Relaxed structures: AlAs0.6875P0.3125/AlAs0.0625P0.9375 on GaAs(001)

Each layer is strained to the substrate's lattice, and an alloy is one quasirandom cell.

A superlattice of the two layers (Al48As20P28), relaxed in r2SCAN:
96
Lattice="7.9917 0 0 0 7.9917 0 0 0 32.5294" pbc="T T T"
Al 4.01 3.995 0.647
Al 7.978 3.997 0.646
Al 4.034 0.001 0.674
Al 7.953 7.991 0.673
P 5.995 0.002 2.04
As 1.996 3.994 2.04
As 1.996 0.002 2.055
As 5.995 3.994 2.062
Al 5.995 1.951 3.419
Al 5.997 6.04 3.412
Al 1.996 2.006 3.463
Al 1.994 5.986 3.457
As 4.011 5.991 4.838
As 4.011 2 4.856
As 7.976 2 4.86
As 7.976 5.992 4.857
Al 3.998 7.982 6.245
Al 7.99 -0.001 6.262
Al 4.045 4.006 6.272
Al 7.941 3.997 6.288
As 2.006 4.005 7.652
P 5.985 4.005 7.657
As 2.006 7.982 7.657
As 5.986 7.983 7.66
Al 2.042 1.994 9.049
Al 5.952 2.04 9.005
Al 5.99 5.952 9.041
Al 2.001 5.997 9.084
P 4.011 1.997 10.388
As 7.978 1.997 10.385
P 4.01 5.994 10.385
P 7.977 5.995 10.382
Al 0.001 4.039 11.731
Al 3.996 3.999 11.695
Al 4.046 7.988 11.718
Al 7.941 7.948 11.754
As 2.008 4.004 13.125
As 5.984 4.003 13.11
As 2.007 7.983 13.103
P 5.984 7.982 13.116
Al 1.998 1.99 14.518
Al 5.993 1.962 14.47
Al 2.008 6.001 14.535
Al 5.982 6.028 14.486
As 4.013 1.997 15.91
As 7.974 1.997 15.908
As 4.013 5.994 15.932
As 7.974 5.994 15.911
Al 4.041 0.005 17.324
Al 7.947 0 17.317
Al 4.008 3.991 17.341
Al 7.979 3.995 17.334
As 1.996 0.002 18.671
P 5.996 0.002 18.682
P 1.996 3.994 18.651
P 5.996 3.994 18.671
Al 1.996 2.043 20.021
Al 5.995 2.003 19.996
Al 1.997 5.948 20.018
Al 5.994 5.989 19.993
P 4.001 2.007 21.319
P 7.986 2.007 21.322
P 4.001 5.985 21.318
P 7.986 5.985 21.319
Al 0.001 -0.001 22.627
Al 3.995 0 22.625
Al 4.002 3.996 22.638
Al 7.986 3.997 22.639
P 1.998 0 23.944
P 5.994 0 23.943
P 1.998 3.996 23.946
P 5.994 3.996 23.945
Al 1.998 1.998 25.261
Al 5.994 2.005 25.253
Al 1.998 5.994 25.261
Al 5.994 5.987 25.253
P 4.001 2.007 26.57
P 7.986 2.007 26.57
P 4.001 5.986 26.571
P 7.986 5.986 26.57
Al 4.037 0 27.864
Al 7.951 0 27.864
Al 0 3.996 27.903
Al 3.996 3.996 27.903
As 1.998 0.001 29.219
P 5.994 0 29.216
P 1.998 3.996 29.233
P 5.994 3.996 29.217
Al 5.996 2 30.535
Al 5.993 5.992 30.533
Al 1.996 2.031 30.584
Al 1.999 5.961 30.582
P 4.012 1.996 31.874
P 7.976 1.996 31.873
P 4.012 5.996 31.875
P 7.976 5.996 31.873
